Relaxed point defects in BaAg2S2 (P-3m1)

Each is one defect in a periodic cell, named by the atoms that it adds and removes. Nearby atoms may have rearranged, and its site needn't be the most stable one. Unless it was free, the lattice is the bulk crystal's, which may come from another functional.

One S vacancy (Ag24Ba12S23), relaxed in r2SCAN:
59
Lattice="8.7672 0 -7.2425 -4.3836 7.5926 -7.2425 8.7672 15.1853 -7.2425" pbc="T T T"
Ag 13.069 20.205 -19.03
Ag 8.768 17.733 -17.229
Ag 13.133 17.679 -17.241
S 8.744 20.237 -16.357
S 8.707 12.656 -16.295
S 10.953 16.471 -16.343
Ba 8.784 15.203 -14.471
Ba 6.581 18.966 -14.473
Ba 10.937 18.998 -14.498
Ba 4.341 7.594 -14.404
Ba 6.56 11.413 -14.386
Ba 4.394 15.167 -14.445
Ba 13.163 15.211 -14.438
S 13.15 10.113 -12.664
S 8.83 10.154 -12.658
S 15.34 13.854 -12.679
S 6.609 13.942 -12.636
S 10.968 13.927 -12.613
S 4.376 17.701 -12.646
S 8.781 17.725 -12.599
Ag 11.009 8.842 -11.777
Ag 13.177 12.65 -11.779
Ag 2.166 16.438 -11.784
Ag 3.841 12.114 -11.672
Ag 8.759 12.737 -11.736
Ag 6.578 16.427 -11.743
Ag 10.974 16.457 -11.718
Ag 7.207 8.528 -11.64
Ag 2.392 9.717 -11.638
Ag 4.886 9.852 -10.657
Ag 2.132 6.494 -10.1
Ag 6.546 6.193 -9.973
Ag 10.951 6.328 -9.964
Ag 8.929 10.266 -9.969
Ag 6.462 13.901 -10.031
Ag 10.955 13.941 -9.954
Ag 2.191 13.958 -9.957
Ag -0.07 10.143 -9.924
S 8.768 5.048 -9.063
S 4.328 5.075 -9.138
S 6.613 8.822 -9.133
S 2.115 8.855 -9.119
S 10.958 8.856 -9.096
S 8.767 12.715 -9.054
S 4.369 12.757 -9.097
S 6.581 16.468 -9.066
Ba 6.467 3.85 -7.356
Ba 0.009 7.573 -7.308
Ba 4.342 7.618 -7.312
Ba 2.226 11.404 -7.316
Ba 6.542 11.383 -7.312
S 4.376 2.572 -5.368
S -2.185 6.287 -5.403
S 2.188 6.336 -5.394
S 6.545 6.326 -5.41
Ag 0.043 5.053 -4.504
Ag 4.396 5.089 -4.493
Ag -0.013 2.517 -2.685
S 2.139 1.289 -1.774
